Relaxed structures from a DFT study of these cases:
- (cyclopentadienyl)tris(dimethylamido)hafnium adsorbed on a full inhibitor layer of hexanethiol (bound by HexSH → C6H13S* + ½ H2; 6.1 per nm²) on bare W(110)
- the reaction HfCp(NMe2)3 → Hf(C5H5)(NMe2)2* + NMe2* (HfCp(NMe2)3 = (cyclopentadienyl)tris(dimethylamido)hafnium) at a full inhibitor layer of hexanethiol (bound by HexSH → C6H13S* + ½ H2; 6.1 per nm²) on bare W(110)
- the reaction HfCp(NMe2)3 → C11H22HfN3* + H* (by C-H scission; HfCp(NMe2)3 = (cyclopentadienyl)tris(dimethylamido)hafnium) at a full inhibitor layer of hexanethiol (bound by HexSH → C6H13S* + ½ H2; 6.1 per nm²) on bare W(110)
- the reaction [C6H13S]* + HfCp(NMe2)3 → NMe2* + [C6H13S]Hf(C5H5)(NMe2)2 (HfCp(NMe2)3 = (cyclopentadienyl)tris(dimethylamido)hafnium) at a full inhibitor layer of hexanethiol (bound by HexSH → C6H13S* + ½ H2; 6.1 per nm²) on bare W(110)
- (cyclopentadienyl)tris(dimethylamido)hafnium adsorbed on a full inhibitor layer of hexanethiol (bound by HexSH → C6H13S* + ½ H2; 6.1 per nm²), less one molecule per cell, on bare W(110)
- the reaction HfCp(NMe2)3 → C11H22HfN3* + H* (by C-H scission; HfCp(NMe2)3 = (cyclopentadienyl)tris(dimethylamido)hafnium) at a full inhibitor layer of hexanethiol (bound by HexSH → C6H13S* + ½ H2; 6.1 per nm²), less one molecule per cell, on bare W(110)
- the reaction [C6H13S]* + HfCp(NMe2)3 → NMe2* + [C6H13S]Hf(C5H5)(NMe2)2 (HfCp(NMe2)3 = (cyclopentadienyl)tris(dimethylamido)hafnium) at a full inhibitor layer of hexanethiol (bound by HexSH → C6H13S* + ½ H2; 6.1 per nm²), less one molecule per cell, on bare W(110)
- the reaction HfCp(NMe2)3 → Hf(C5H5)(NMe2)2* + NMe2* (HfCp(NMe2)3 = (cyclopentadienyl)tris(dimethylamido)hafnium) at a full inhibitor layer of hexanethiol (bound by HexSH → C6H13S* + ½ H2; 6.1 per nm²), less one molecule per cell, on bare W(110)

They can include metastable forms and reference structures, such as a clean host or a free molecule. Learned potentials proposed many of the starting structures, and made any amorphous part.

A slab (C65H140HfN3S9W84), relaxed in r2SCAN+rVV10 with the first 42 atoms held:
302
Lattice="12.9382 0 0 -5.9863 11.47 0 0 0 37.5" pbc="T T F"
W 3.862 0.273 6
W 11.586 0.819 6
W 6.373 1.365 6
W 1.159 1.912 6
W 8.883 2.458 6
W 3.669 3.004 6
W -1.545 3.55 6
W 6.179 4.096 6
W 0.965 4.643 6
W 8.69 5.189 6
W 3.476 5.735 6
W -1.738 6.281 6
W 5.986 6.827 6
W 0.772 7.374 6
W 8.497 7.92 6
W 3.283 8.466 6
W -1.931 9.012 6
W 5.793 9.558 6
W 0.579 10.104 6
W -4.635 10.651 6
W 3.09 11.197 6
W 0 0 8.235
W 7.724 0.546 8.235
W 2.51 1.092 8.235
W 10.235 1.639 8.235
W 5.021 2.185 8.235
W -0.193 2.731 8.235
W 7.531 3.277 8.235
W 2.317 3.823 8.235
W 10.042 4.37 8.235
W 4.828 4.916 8.235
W -0.386 5.462 8.235
W 7.338 6.008 8.235
W 2.124 6.554 8.235
W -3.09 7.101 8.235
W 4.635 7.647 8.235
W -0.579 8.193 8.235
W 7.145 8.739 8.235
W 1.931 9.285 8.235
W -3.283 9.832 8.235
W 4.441 10.378 8.235
W -0.772 10.924 8.235
W 8.872 2.462 10.449
W 3.678 2.997 10.449
W -1.749 6.285 10.449
W 5.995 6.819 10.449
W 0.568 10.109 10.449
W -4.626 10.643 10.449
W 3.854 0.277 10.454
W 11.589 0.824 10.488
W 6.379 1.36 10.454
W 1.16 1.908 10.502
W -1.549 3.55 10.502
W 6.171 4.1 10.454
W 0.968 4.648 10.488
W 8.696 5.183 10.454
W 3.477 5.731 10.503
W 0.768 7.373 10.502
W 8.489 7.923 10.454
W 3.286 8.47 10.488
W -1.925 9.006 10.454
W 5.795 9.554 10.502
W 3.086 11.197 10.502
W 7.715 0.547 12.628
W 2.515 1.084 12.628
W 5.035 2.188 12.628
W -0.177 2.758 12.602
W 7.528 3.29 12.629
W 10.032 4.369 12.628
W 4.833 4.906 12.629
W 7.352 6.01 12.63
W 2.141 6.581 12.602
W -3.094 7.114 12.629
W -0.59 8.193 12.628
W 7.15 8.73 12.628
W -3.269 9.834 12.629
W 4.457 10.404 12.603
W -0.777 10.938 12.628
W 10.206 1.682 12.779
W 2.37 3.818 12.779
W -0.416 5.506 12.779
W 4.69 7.639 12.778
W 1.9 9.331 12.777
W -5.934 11.464 12.779
S 11.896 1.329 14.48
S 8.393 2.022 14.524
S 3.509 2.369 14.523
S 1.272 5.15 14.48
S -2.231 5.841 14.524
S 5.826 6.184 14.528
S 3.588 8.969 14.475
S 0.088 9.669 14.521
S -4.795 10.013 14.523
H 3.468 0.304 15.773
H 6.579 1.04 15.777
H 5.797 4.121 15.781
H 8.893 4.859 15.778
H 8.107 7.949 15.775
H -1.728 8.692 15.775
H 8.073 0.106 15.98
C 7.649 1.115 15.991
H 1.953 1.204 15.977
C 3.043 1.29 15.988
H 10.388 3.928 15.985
C 9.963 4.936 15.993
H 4.278 5.013 15.988
C 5.369 5.104 15.998
H -0.234 7.759 15.985
C -0.658 8.768 15.99
H 6.589 8.846 15.979
C 7.68 8.934 15.989
H 10.348 0.477 16.088
C 11.434 0.568 16.127
H 1.24 3.388 16.093
H -0.276 4.306 16.091
C 0.811 4.39 16.127
H 3.553 7.205 16.085
H 2.038 8.125 16.085
C 3.125 8.208 16.12
H 5.884 11.038 16.095
H 4.668 1.93 17.234
H 7.476 2.853 17.237
H 6.992 5.753 17.241
H -3.148 6.683 17.225
H -3.634 9.58 17.232
H -0.832 10.514 17.224
C 11.9 1.357 17.329
H 0.051 1.472 17.304
C 3.572 1.903 17.27
C 7.953 1.865 17.273
H 9.031 2.057 17.338
H 11.483 2.37 17.298
H 3.25 2.95 17.335
C 1.285 5.174 17.328
H 2.375 5.283 17.3
C -2.672 5.695 17.269
C 5.896 5.719 17.279
H -1.593 5.888 17.33
H 0.875 6.191 17.299
H 5.569 6.764 17.344
C 3.601 8.993 17.319
H 4.692 9.1 17.289
C -4.73 9.55 17.27
C -0.355 9.527 17.267
H 0.723 9.72 17.331
H 3.193 10.01 17.289
H -5.055 10.596 17.334
H 3.44 0.114 18.475
H 7.963 0.118 18.529
H 6.42 0.937 18.48
H 2.01 1.117 18.524
C 7.502 1.115 18.522
C 3.107 1.159 18.517
H 5.78 3.934 18.494
H 8.739 4.783 18.499
H 4.343 4.928 18.544
C 5.441 4.976 18.532
C 9.822 4.961 18.53
H -0.341 7.789 18.535
H 8.087 7.765 18.482
H -1.886 8.604 18.481
C -0.804 8.785 18.521
H 6.653 8.762 18.531
C 7.75 8.808 18.521
H 10.39 0.535 18.625
C 11.48 0.662 18.622
H 1.268 3.462 18.635
H 10.284 3.965 18.553
H -0.227 4.37 18.635
C 0.865 4.483 18.624
H 3.582 7.28 18.625
H 2.091 8.196 18.632
C 3.183 8.303 18.615
H 5.91 11.116 18.637
C 3.591 1.801 19.811
H 4.689 1.811 19.829
C 7.857 1.841 19.813
H 8.937 2.036 19.837
H 7.38 2.83 19.82
H 3.287 2.856 19.83
C 5.927 5.633 19.819
C -2.752 5.718 19.801
H 7.024 5.652 19.828
H -1.671 5.911 19.809
H -3.226 6.708 19.784
H 5.616 6.687 19.827
C -4.703 9.461 19.809
H -3.605 9.483 19.817
C -0.449 9.52 19.807
H 0.63 9.723 19.824
H -5.018 10.512 19.826
H -0.934 10.505 19.813
C 11.905 1.399 19.884
H 0.057 1.529 19.884
H 11.486 2.414 19.876
C 1.31 5.216 19.882
H 2.402 5.326 19.875
H 0.91 6.238 19.872
C 3.639 9.033 19.87
H 4.731 9.143 19.853
H 3.24 10.055 19.866
H 3.348 0.044 21.027
H 6.374 0.883 21.042
H 1.967 1.11 21.03
H 8.038 7.71 21.043
H -0.35 7.768 21.04
H -1.914 8.541 21.04
H 6.635 8.746 21.046
H 7.927 0.086 21.054
H 10.386 0.549 21.14
C 3.064 1.102 21.057
C 7.453 1.075 21.067
H 5.716 3.898 21.078
H 10.279 4.009 21.103
H 8.72 4.794 21.078
H 4.319 4.942 21.061
C 5.415 4.953 21.082
C 9.798 4.995 21.084
H 3.605 7.3 21.137
C -0.838 8.75 21.061
C 7.731 8.762 21.065
C 11.474 0.68 21.156
H 1.273 3.489 21.158
H -0.215 4.405 21.158
C 0.876 4.511 21.161
H 2.126 8.23 21.165
C 3.219 8.326 21.151
H 5.907 11.137 21.154
C 7.823 1.805 22.349
C -2.764 5.777 22.336
H -3.251 6.756 22.349
C 11.885 1.404 22.431
C 3.547 1.73 22.355
H 4.636 1.664 22.445
H 8.906 1.939 22.426
H 3.281 2.79 22.409
H 7.376 2.804 22.373
C 1.32 5.231 22.427
C 5.893 5.627 22.362
H -1.685 5.95 22.38
H 5.616 6.685 22.372
C 3.69 9.036 22.412
H 4.781 9.108 22.441
C -4.729 9.416 22.354
H -3.637 9.414 22.416
C -0.475 9.47 22.352
H 0.6 9.666 22.401
H -0.985 10.435 22.427
H -5.055 10.458 22.41
H 0.034 1.509 22.496
H 11.461 2.412 22.469
H 2.41 5.315 22.474
H 6.983 5.576 22.453
H 0.916 6.246 22.467
H 3.298 10.056 22.461
H 3.11 1.236 23.225
H 7.493 1.267 23.241
H 5.459 5.163 23.25
H 9.884 5.249 23.245
H -0.746 8.879 23.23
H 7.825 8.896 23.234
H 11.548 0.868 23.322
H 0.989 4.704 23.325
H 3.366 8.511 23.314
H 5.882 3.032 24.242
H 1.751 10.384 24.341
H 9.649 3.239 24.361
H 8.043 3.911 24.662
C 8.968 3.599 25.147
H 2.976 11.437 25.069
H 4.476 0.974 25.214
C 5.548 2.924 25.262
C 2.206 10.696 25.292
H -0.355 9.972 25.55
H 9.44 4.491 25.591
H 2.696 9.808 25.718
C 4.802 1.838 25.774
H 10.669 1.74 25.93
N 8.733 2.574 26.136
N 1.217 11.241 26.197
C 5.79 3.829 26.325
H 6.345 4.753 26.257
C 0.175 10.273 26.467
C 10.003 2.147 26.707
Hf 7.065 1.677 26.897
H 0.585 9.358 26.921
C 4.594 2.065 27.154
H 10.534 2.986 27.182
H -0.566 10.674 27.165
H 9.854 1.373 27.463
C 5.2 3.3 27.493
H 4.065 1.415 27.836
H 5.215 3.747 28.475
N 7.542 1.404 28.868
H 1.611 10.781 28.912
H 7.651 3.482 29.187
C 7.711 0.161 29.585
C 7.721 2.542 29.743
H 8.711 0.097 30.043
H 8.712 2.524 30.223
H 6.981 0.053 30.403
H 6.971 2.573 30.551

A slab (C65H140HfN3S9W84), relaxed in r2SCAN+rVV10 with the first 42 atoms held:
302
Lattice="12.9382 0 0 -5.9863 11.47 0 0 0 37.5" pbc="T T F"
W 3.862 0.273 6
W 11.586 0.819 6
W 6.373 1.365 6
W 1.159 1.912 6
W 8.883 2.458 6
W 3.669 3.004 6
W -1.545 3.55 6
W 6.179 4.096 6
W 0.965 4.643 6
W 8.69 5.189 6
W 3.476 5.735 6
W -1.738 6.281 6
W 5.986 6.827 6
W 0.772 7.374 6
W 8.497 7.92 6
W 3.283 8.466 6
W -1.931 9.012 6
W 5.793 9.558 6
W 0.579 10.104 6
W -4.635 10.651 6
W 3.09 11.197 6
W 0 0 8.235
W 7.724 0.546 8.235
W 2.51 1.092 8.235
W 10.235 1.639 8.235
W 5.021 2.185 8.235
W -0.193 2.731 8.235
W 7.531 3.277 8.235
W 2.317 3.823 8.235
W 10.042 4.37 8.235
W 4.828 4.916 8.235
W -0.386 5.462 8.235
W 7.338 6.008 8.235
W 2.124 6.554 8.235
W -3.09 7.101 8.235
W 4.635 7.647 8.235
W -0.579 8.193 8.235
W 7.145 8.739 8.235
W 1.931 9.285 8.235
W -3.283 9.832 8.235
W 4.441 10.378 8.235
W -0.772 10.924 8.235
W 6.377 1.364 10.449
W 8.872 2.457 10.445
W 0.566 10.112 10.444
W -4.629 10.643 10.449
W 3.852 0.286 10.452
W 11.584 0.818 10.484
W 1.145 1.903 10.491
W 3.671 3.011 10.466
W -1.544 3.545 10.496
W 6.173 4.098 10.452
W 0.972 4.659 10.473
W 8.698 5.188 10.454
W 3.496 5.748 10.485
W -1.74 6.279 10.476
W 5.999 6.821 10.452
W 0.778 7.37 10.507
W 8.495 7.923 10.457
W 3.279 8.469 10.493
W -1.921 9.007 10.457
W 5.793 9.552 10.5
W 3.085 11.196 10.496
W 7.718 0.541 12.624
W 2.522 1.089 12.621
W 5.037 2.185 12.643
W -0.144 2.813 12.63
W 7.526 3.288 12.63
W 10.026 4.362 12.612
W 4.842 4.907 12.637
W 7.348 6.012 12.624
W -0.602 8.211 12.625
W 7.15 8.74 12.627
W -3.272 9.842 12.629
W 4.452 10.399 12.61
W -0.772 10.945 12.633
W 2.361 3.819 12.665
W 2.132 6.503 12.677
W -3.09 7.115 12.655
W 1.898 9.327 12.746
W 0.043 0.001 12.768
W 10.211 1.676 12.762
W -0.391 5.494 12.798
W 4.681 7.629 12.778
S 11.917 1.38 14.445
S 8.39 2.011 14.513
S 3.453 2.482 14.484
S -2.33 5.748 14.524
S 5.819 6.219 14.525
S 3.583 8.992 14.455
S 0.025 9.686 14.54
S -4.803 10.042 14.52
S 0.909 6.276 14.753
H 3.31 0.421 15.747
H 1.726 4.163 15.697
H 6.557 1.095 15.781
H 5.688 4.184 15.82
H 8.754 4.941 15.841
H 8.072 7.996 15.803
H -1.937 9.094 15.792
H 8.038 0.148 16.023
C 7.627 1.162 16.001
H 1.863 1.434 15.969
C 2.957 1.434 15.963
H 0.012 4.46 16.017
C 1.006 4.918 16.02
C 9.833 4.968 16.027
H 4.207 5.149 15.987
C 5.301 5.19 16.01
H 6.556 8.904 15.969
C -0.873 8.992 16.026
C 7.647 8.986 15.996
H 10.396 0.583 16.087
C 11.48 0.707 16.127
H 10.204 3.94 16.055
H -0.614 7.931 16.059
H 5.955 11.189 16.144
H 3.604 7.365 16.182
H 2.087 8.269 16.152
C 3.174 8.367 16.162
C 3.543 2.005 17.239
H 4.639 1.97 17.186
H 11.46 2.549 17.242
H 7.468 2.939 17.194
H 6.94 5.813 17.246
H -3.151 6.764 17.206
H -3.683 9.652 17.247
C 11.913 1.553 17.303
H 0.059 1.708 17.279
C 7.938 1.949 17.259
H 9.017 2.137 17.314
H 3.279 3.067 17.318
C -2.724 5.754 17.267
C 5.843 5.802 17.287
H -1.635 5.891 17.287
H 5.539 6.855 17.347
C 3.653 9.205 17.324
H 4.742 9.322 17.296
C -4.778 9.617 17.276
C -0.45 9.722 17.286
H 0.644 9.821 17.301
H 3.23 10.214 17.269
H -5.105 10.663 17.328
H -0.842 10.747 17.275
C 1.336 5.528 17.372
H 2.405 5.766 17.419
H 0.818 6.491 17.464
H 3.351 0.214 18.433
H 6.408 1.077 18.511
C 7.492 1.242 18.534
H 1.959 1.269 18.495
C 3.057 1.27 18.485
H 1.446 3.689 18.516
H 5.701 4.024 18.507
H -0.125 4.464 18.544
C 5.377 5.072 18.543
H 8.04 7.841 18.501
H -0.472 7.984 18.549
H 6.602 8.834 18.541
H -1.982 8.862 18.544
C 7.699 8.884 18.532
H 7.941 0.24 18.566
H 10.422 0.721 18.618
C 11.509 0.869 18.609
H 10.192 4.061 18.591
C 0.954 4.668 18.572
H 8.683 4.94 18.554
H 4.279 5.041 18.557
C 9.772 5.075 18.556
H 2.141 8.408 18.635
C 3.231 8.533 18.632
C -0.893 8.998 18.552
H 5.958 11.331 18.633
H 3.642 7.515 18.658
H 0.074 1.788 19.845
C 3.566 1.883 19.783
H 4.663 1.861 19.797
C 7.872 2.004 19.797
H 8.954 2.189 19.799
H 3.292 2.945 19.818
H 7.403 2.997 19.782
C 5.876 5.725 19.827
H 6.974 5.731 19.833
C -2.745 5.834 19.807
H -1.657 5.982 19.794
H -3.18 6.843 19.789
H 5.577 6.781 19.837
C -4.756 9.547 19.816
H -3.659 9.576 19.822
C -0.474 9.714 19.83
H 0.611 9.882 19.815
H -5.076 10.597 19.826
C 11.928 1.623 19.863
H 11.478 2.624 19.86
C 1.313 5.353 19.886
H 2.396 5.531 19.916
H 0.854 6.351 19.906
C 3.656 9.273 19.89
H 4.746 9.405 19.892
H 3.235 10.286 19.885
H -0.927 10.713 19.855
H 3.293 0.119 20.986
H 1.929 1.206 20.995
C 3.025 1.181 21.023
H 7.955 0.289 21.09
C 11.543 0.891 21.143
H 6.404 1.089 21.075
C 7.484 1.28 21.079
H 1.33 3.578 21.096
H 5.658 3.991 21.088
H 10.239 4.128 21.11
H -0.194 4.433 21.108
C 0.892 4.582 21.128
H 4.266 5.044 21.073
C 5.362 5.048 21.093
H 8.71 4.968 21.099
C 9.794 5.131 21.097
H 8.001 7.804 21.062
H -0.372 7.963 21.066
H 2.139 8.416 21.145
H -1.927 8.754 21.092
H 6.589 8.83 21.064
C -0.848 8.95 21.093
C 7.686 8.854 21.078
H 5.99 11.354 21.12
H 10.457 0.743 21.161
H 3.646 7.534 21.152
C 3.227 8.548 21.16
C 3.519 1.793 22.324
C 7.87 2.046 22.335
H 7.402 3.036 22.344
C -2.732 5.891 22.349
C 11.986 1.609 22.412
H 4.609 1.726 22.399
H 0.131 1.759 22.424
H 8.951 2.203 22.385
H 3.255 2.852 22.395
C 1.294 5.277 22.422
C 5.847 5.72 22.372
H -1.649 6.035 22.382
H 5.569 6.777 22.388
H -3.195 6.881 22.38
C 3.642 9.269 22.435
C -4.773 9.52 22.36
H -3.681 9.525 22.419
C -0.454 9.675 22.371
H 0.623 9.865 22.394
H -5.105 10.561 22.412
H -0.956 10.645 22.447
H 11.521 2.596 22.494
H 2.379 5.394 22.487
H 6.936 5.67 22.46
H 0.857 6.278 22.483
H 4.728 9.385 22.491
H 3.208 10.272 22.477
H 3.098 1.288 23.196
H 7.57 1.521 23.247
H 7.787 9.004 23.246
H 11.717 1.041 23.305
H 0.967 4.715 23.3
H 5.416 5.251 23.259
H 9.913 5.358 23.255
H 3.316 8.731 23.328
H -0.709 9.095 23.261
H 5.842 3.055 24.113
H 9.518 0.447 24.226
H 1.449 10.57 24.506
H 8.313 3.723 24.692
H 4.933 0.709 25.021
C 5.47 2.868 25.109
C 9.477 0.675 25.302
H 9.906 4.191 25.29
H 9.92 1.66 25.455
C 8.828 4.231 25.515
H 8.53 5.292 25.493
C 4.987 1.625 25.59
C 1.554 10.795 25.579
N 8.122 0.632 25.807
H 4.132 11.402 25.806
H 2.179 10 26.014
H 0.564 10.714 26.035
H 5.678 4.847 26.108
C 5.377 3.811 26.157
Hf 7.142 2.122 26.827
N 8.532 3.604 26.785
C 4.607 1.799 26.937
C 4.855 3.149 27.291
H 4.215 1.033 27.59
H 10.302 4.237 27.746
C 9.21 4.268 27.875
H 8.925 5.329 27.946
H 9.224 1.021 28.324
H 4.677 3.599 28.256
N 7.218 1.519 28.774
H 8.964 3.788 28.823
C 8.505 0.947 29.145
H 2.428 11.354 29.413
H 5.33 1.857 29.63
C 6.302 1.439 29.887
H 8.936 1.47 30.012
H 6.149 0.397 30.209
H 6.684 1.988 30.76

A slab (C54H117S9W84), relaxed in r2SCAN+rVV10 with the first 42 atoms held:
264
Lattice="12.9382 0 0 -5.9863 11.47 0 0 0 30" pbc="T T F"
W 3.862 0.273 6
W 11.586 0.819 6
W 6.373 1.365 6
W 1.159 1.912 6
W 8.883 2.458 6
W 3.669 3.004 6
W -1.545 3.55 6
W 6.179 4.096 6
W 0.965 4.643 6
W 8.69 5.189 6
W 3.476 5.735 6
W -1.738 6.281 6
W 5.986 6.827 6
W 0.772 7.374 6
W 8.497 7.92 6
W 3.283 8.466 6
W -1.931 9.012 6
W 5.793 9.558 6
W 0.579 10.104 6
W -4.635 10.651 6
W 3.09 11.197 6
W 0 0 8.235
W 7.724 0.546 8.235
W 2.51 1.092 8.235
W 10.235 1.639 8.235
W 5.021 2.185 8.235
W -0.193 2.731 8.235
W 7.531 3.277 8.235
W 2.317 3.823 8.235
W 10.042 4.37 8.235
W 4.828 4.916 8.235
W -0.386 5.462 8.235
W 7.338 6.008 8.235
W 2.124 6.554 8.235
W -3.09 7.101 8.235
W 4.635 7.647 8.235
W -0.579 8.193 8.235
W 7.145 8.739 8.235
W 1.931 9.285 8.235
W -3.283 9.832 8.235
W 4.441 10.378 8.235
W -0.772 10.924 8.235
W 6.377 1.364 10.45
W 8.872 2.458 10.445
W 0.566 10.112 10.444
W -4.629 10.643 10.449
W 3.852 0.285 10.452
W 11.584 0.819 10.483
W 1.145 1.903 10.491
W 3.671 3.011 10.466
W -1.545 3.546 10.495
W 6.173 4.098 10.452
W 0.972 4.659 10.473
W 8.697 5.189 10.454
W 3.496 5.747 10.485
W -1.741 6.279 10.475
W 5.998 6.822 10.453
W 0.777 7.37 10.506
W 8.495 7.924 10.458
W 3.278 8.47 10.491
W -1.921 9.007 10.457
W 5.793 9.551 10.5
W 3.084 11.196 10.496
W 7.718 0.542 12.624
W 2.522 1.088 12.621
W 5.037 2.184 12.644
W -0.143 2.817 12.626
W 7.525 3.288 12.631
W 10.027 4.364 12.613
W 4.841 4.907 12.637
W 7.346 6.012 12.623
W -0.601 8.21 12.624
W 7.149 8.743 12.628
W -3.273 9.841 12.628
W 4.453 10.403 12.608
W -0.77 10.943 12.634
W 2.362 3.817 12.666
W 2.132 6.503 12.676
W -3.091 7.115 12.656
W 1.898 9.322 12.747
W 0.037 0 12.767
W 10.208 1.676 12.762
W -0.393 5.494 12.797
W 4.673 7.629 12.778
S 11.919 1.389 14.442
S 8.388 2.012 14.517
S 3.451 2.471 14.485
S -2.334 5.751 14.53
S 5.821 6.233 14.521
S 3.584 8.999 14.455
S 0.023 9.685 14.544
S -4.8 10.054 14.518
S 0.911 6.272 14.751
H 1.716 4.151 15.687
H 3.331 0.419 15.766
H 6.55 1.083 15.769
H 5.69 4.202 15.821
H 8.738 4.939 15.828
H 8.086 8.012 15.808
H -1.945 9.083 15.782
H 8.031 0.138 16.012
C 7.618 1.151 15.996
H 1.876 1.419 15.983
C 2.97 1.431 15.975
H 10.181 3.929 16.04
H 0.004 4.455 16.007
C 1 4.908 16.012
C 9.815 4.959 16.021
H 4.206 5.163 15.98
C 5.299 5.207 16.005
H -0.627 7.915 16.041
H 6.566 8.913 15.974
C -0.882 8.977 16.019
C 7.656 9.001 15.998
H 10.393 0.587 16.076
C 11.477 0.704 16.116
H 2.085 8.266 16.145
H 5.946 11.183 16.126
H 3.604 7.366 16.177
C 3.171 8.367 16.159
C 3.552 2.017 17.246
H 4.648 1.993 17.191
H 11.47 2.54 17.239
H 7.449 2.919 17.203
H 6.934 5.845 17.239
H -3.17 6.739 17.225
H -3.675 9.685 17.242
C 11.916 1.54 17.296
H 0.063 1.688 17.273
C 7.917 1.928 17.264
H 8.996 2.113 17.333
H 3.278 3.077 17.316
C -2.747 5.727 17.274
C 5.838 5.828 17.28
H -1.658 5.861 17.302
H 5.527 6.879 17.336
C 3.647 9.204 17.323
H 4.736 9.321 17.298
C -4.77 9.639 17.275
C -0.465 9.69 17.29
H 0.628 9.79 17.311
H 3.224 10.214 17.266
H -5.108 10.682 17.326
H -0.858 10.714 17.292
C 1.331 5.513 17.366
H 2.402 5.745 17.415
H 0.818 6.479 17.458
H 3.387 0.237 18.46
H 6.371 1.047 18.489
C 7.455 1.209 18.527
H 1.979 1.271 18.51
C 3.077 1.289 18.5
H 1.429 3.673 18.51
H 5.712 4.054 18.504
H -0.138 4.456 18.532
H 8.651 4.893 18.536
H 4.279 5.055 18.549
C 5.376 5.098 18.537
H -0.487 7.936 18.532
H 8.074 7.865 18.502
H -2.001 8.807 18.528
H 6.622 8.838 18.543
C -0.913 8.948 18.545
C 7.718 8.903 18.532
H 7.9 0.205 18.554
H 10.417 0.717 18.607
C 11.506 0.853 18.598
H 10.161 4.015 18.573
C 0.942 4.655 18.564
C 9.739 5.028 18.551
H 2.13 8.415 18.632
C 3.221 8.533 18.629
H 5.943 11.31 18.616
H 3.626 7.514 18.655
C 3.575 1.925 19.793
H 4.673 1.934 19.798
C 7.821 1.954 19.806
H 8.902 2.144 19.819
H 11.51 2.608 19.848
H 7.349 2.946 19.799
H 3.273 2.98 19.819
C -2.79 5.768 19.818
C 5.867 5.758 19.82
H 6.964 5.797 19.816
H -1.702 5.919 19.816
H -3.227 6.775 19.814
H 5.537 6.805 19.841
C -4.745 9.574 19.815
H -3.649 9.622 19.818
C -0.507 9.649 19.835
H 0.577 9.822 19.831
H -5.084 10.618 19.828
C 11.933 1.596 19.855
H 0.084 1.731 19.85
C 1.299 5.339 19.878
H 2.383 5.51 19.913
H 0.847 6.34 19.893
C 3.653 9.271 19.888
H 4.743 9.395 19.887
H 3.239 10.287 19.881
H -0.963 10.647 19.868
H 3.372 0.169 21.02
H 1.967 1.202 21.018
C 3.063 1.221 21.043
H 7.899 0.218 21.067
H 10.423 0.746 21.125
C 11.512 0.874 21.129
H 6.346 1.013 21.057
C 7.424 1.207 21.073
H 1.302 3.57 21.098
H 5.711 4.005 21.055
H 10.188 4.036 21.086
H -0.218 4.43 21.096
C 0.868 4.576 21.121
H 8.657 4.871 21.079
H 4.289 5.017 21.074
C 9.74 5.037 21.091
C 5.386 5.052 21.081
H 3.629 7.533 21.149
H 8.043 7.825 21.058
H -0.405 7.887 21.056
H -1.967 8.664 21.067
H 6.616 8.829 21.068
C -0.891 8.87 21.086
C 7.712 8.87 21.077
H 5.941 11.328 21.116
H 2.131 8.432 21.151
C 3.221 8.551 21.16
C 3.533 1.871 22.337
C 7.799 1.946 22.35
C 11.942 1.585 22.405
H 0.091 1.694 22.45
H 4.624 1.875 22.406
H 8.878 2.117 22.402
H 3.2 2.911 22.396
H 7.313 2.924 22.398
C 1.265 5.279 22.412
C 5.868 5.713 22.364
H 6.961 5.729 22.415
C -2.8 5.77 22.364
H -1.718 5.919 22.409
H -3.266 6.758 22.414
H 5.525 6.75 22.426
C 3.653 9.265 22.433
C -4.75 9.54 22.359
H -3.658 9.555 22.415
C -0.525 9.584 22.379
H 0.551 9.773 22.435
H -5.092 10.577 22.411
H 11.514 2.59 22.461
H 2.35 5.404 22.474
H 0.821 6.277 22.469
H 4.741 9.372 22.475
H 3.227 10.271 22.488
H -1.028 10.553 22.45
H 3.146 1.345 23.213
H 7.506 1.384 23.239
H 5.502 5.187 23.249
H 7.817 9.021 23.245
H 11.624 1.037 23.294
H 0.942 4.72 23.293
H 9.841 5.215 23.257
H 3.337 8.719 23.325
H -0.807 8.997 23.256
